Relaxed surfaces of PbB2O4 (Ama2)

Miller indices refer to the conventional cell with roughly a = 7.6 Å, b = 8.0 Å, c = 4.5 Å. A slab's termination, or an adsorbate's site, needn't be the most stable one. Unless it was free, the lattice is the bulk crystal's, which may come from another functional.

A (100) slab (16 B, 32 O and 8 Pb atoms), relaxed in r2SCAN:
56
Lattice="4.5376 0 0 0.2007 7.9719 0 0 0 29.8457" pbc="T T F"
Pb 2.577 3.922 7.144
O 0.411 3.166 7.345
B 0.205 2.785 8.692
O 3.199 2.446 8.827
O 3.403 5.631 9.017
O 1.167 6.356 9.008
B 2.491 6.691 9.102
O 0.957 1.637 9.158
O 2.752 0.007 9.284
B 2.321 1.449 9.493
O 0.521 3.973 9.601
B 0.215 5.394 9.652
Pb 0.086 0.203 10.999
O 2.552 1.67 11.029
Pb 2.466 4.018 11.108
O 0.186 5.778 11.087
B 2.362 1.437 12.566
B 0.163 5.465 12.563
O 0.567 4.041 12.72
O 2.743 0.037 12.778
O 0.98 1.684 12.966
O 3.344 5.647 13.072
O 3.236 2.454 13.196
O 1.072 6.43 13.236
B 0.132 2.8 13.41
B 2.491 6.76 13.448
Pb 0.046 0.15 14.89
O 0.262 3.059 14.89
Pb 2.415 4.136 14.956
O 2.631 7.044 14.956
B 0.122 2.774 16.398
B 2.501 6.786 16.436
O 3.24 2.444 16.61
O 1.067 6.44 16.65
O 0.975 1.661 16.774
O 3.349 5.67 16.88
O 2.735 0.055 17.125
O 0.574 4.023 17.067
B 2.331 1.479 17.283
B 0.193 5.423 17.28
Pb 0.097 0.032 18.738
O 2.355 1.792 18.758
Pb 2.456 4.189 18.847
O 0.384 5.656 18.817
B 2.383 1.408 20.194
O 2.891 7.959 20.245
B 0.152 5.435 20.353
O 0.584 3.993 20.562
B 0.122 2.705 20.744
O 3.326 5.623 20.688
O 1.034 1.646 20.829
O 3.336 2.37 20.838
O 1.03 6.432 21.018
B 2.574 6.771 21.154
O 2.78 7.151 22.5
Pb 0.409 7.907 22.702

A (011) slab (12 B, 24 O and 6 Pb atoms), relaxed in r2SCAN with the first 14 atoms held:
42
Lattice="4.5376 0 0 0 7.7128 0 0 0 25.0642" pbc="T T F"
Pb 0.059 1.928 11.196
Pb 0.087 5.785 11.212
O 2.75 4.099 11.3
O 2.75 7.47 11.3
O 2.468 1.928 12.286
B 2.308 0.435 12.547
B 2.308 3.422 12.547
O 0.879 0.243 12.885
O 0.879 3.614 12.885
O 0.147 5.785 13.603
O 3.153 0 13.657
O 3.153 3.856 13.657
B 4.532 4.291 13.868
B 4.532 7.278 13.868
Pb 1.954 5.785 7.157
Pb 2.311 1.928 7.277
O 0.533 4.072 7.396
O 0.533 7.498 7.396
O 0.408 1.928 8.432
B 0.137 0.397 8.598
B 0.137 3.459 8.598
O 3.193 0.344 8.942
O 3.193 3.513 8.942
O 2.526 5.785 9.507
O 0.936 3.901 9.765
O 0.936 7.668 9.765
B 2.341 4.272 9.877
B 2.341 7.298 9.877
Pb 2.201 5.785 14.994
Pb 2.282 1.928 15.273
O 0.412 4.041 15.259
O 0.412 7.528 15.259
O 0.247 1.928 16.475
B 0.051 0.423 16.629
B 0.051 3.433 16.629
O 3.151 0.227 16.939
O 3.151 3.629 16.939
B 2.219 4.487 17.521
B 2.219 7.083 17.521
O 0.924 4.087 17.569
O 0.924 7.482 17.569
O 2.62 5.785 17.838
